Relaxed crystal structures

K2NaAlAs2 (Ibam), relaxed in PBE0:
{"group": "Ibam", "cell": {"a": 6.764, "b": 14.934, "c": 6.478}, "sites": [["K", "8j", 0.2399, 0.1745, 0], ["Na", "4a", 0, 0, 0.25], ["Al", "4b", 0.5, 0, 0.25], ["As", "8j", 0.2, 0.4065, 0]]}
